Relaxed point defects in Rb2GeTe3O12 (R-3m)

Each is one defect in a periodic cell, named by the atoms that it adds and removes. Nearby atoms may have rearranged, and its site needn't be the most stable one. Unless it was free, the lattice is the bulk crystal's, which may come from another functional.

One Rb vacancy (Ge4O48Rb7Te12, charge +1), loosely relaxed in r2SCAN:
71
Lattice="0 8.2665 5.6361 7.159 -4.1333 5.6361 7.159 4.1333 -5.6361" pbc="T T T"
Te 5.38 5.164 -2.784
Te 8.937 5.197 -2.768
O 7.153 5.814 -2.426
O 5.829 3.292 -2.236
O 8.499 3.318 -2.231
O 4.994 5.485 -0.994
O 9.335 5.528 -0.98
Rb 10.807 2.113 -0.657
Rb 3.504 2.186 -0.712
Rb 7.144 8.086 -0.709
O 6.441 1.28 0.182
O 8.79 0.491 0.924
O 5.325 0.634 0.888
O 3.461 4.677 0.931
O 10.854 4.671 0.911
O 7.287 10.685 0.878
O 4.915 7.179 0.972
O 9.447 7.262 0.973
O 12.926 0.564 1.078
O 1.416 0.665 1.076
O 9.444 2.794 2.124
O 4.898 2.85 2.212
O 12.159 2.828 2.239
O 7.198 6.783 2.185
O 2.169 2.874 2.299
O 3.547 0.344 2.548
O 10.784 0.316 2.512
O 5.773 9.158 2.579
Te 8.986 1.023 2.725
Te 10.764 4.109 2.688
Te 3.569 4.158 2.724
Te 7.172 10.428 2.676
Te 5.317 1.079 2.833
Te 5.402 7.208 2.772
Te 8.983 7.173 2.77
O 8.565 9.143 2.849
Te 7.141 -2.057 2.921
O 7.148 1.639 2.906
O 9.302 5.315 3.058
O 5.029 5.364 3.122
O 2.179 5.425 3.227
O 12.179 5.366 3.192
O 5.764 -0.752 3.313
O 8.506 -0.764 3.336
O 10.742 7.749 3.343
O 3.639 7.809 3.315
O 9.261 1.428 4.538
O 3.622 3.725 4.544
O 10.721 3.694 4.512
O 5.079 1.449 4.627
O 8.613 7.172 4.611
O 5.932 7.297 4.557
O 12.991 7.413 4.624
O 1.434 7.533 4.603
O 7.134 -2.488 4.746
Rb 7.18 4.043 4.853
Ge 10.718 2.138 5.576
Ge 3.611 2.171 5.608
Ge 7.358 7.951 5.625
Ge 0.033 8.258 5.61
Rb 10.828 6.142 6.249
Rb 3.606 6.182 6.226
Rb 7.192 0.096 6.287
O 4.971 2.995 6.633
O 9.383 3.003 6.605
O 7.025 6.588 6.718
O 7.19 2.588 7.942
O 5.71 4.988 8.146
O 8.585 5.018 8.068
Te 8.984 3.147 8.43
Te 5.391 3.097 8.453
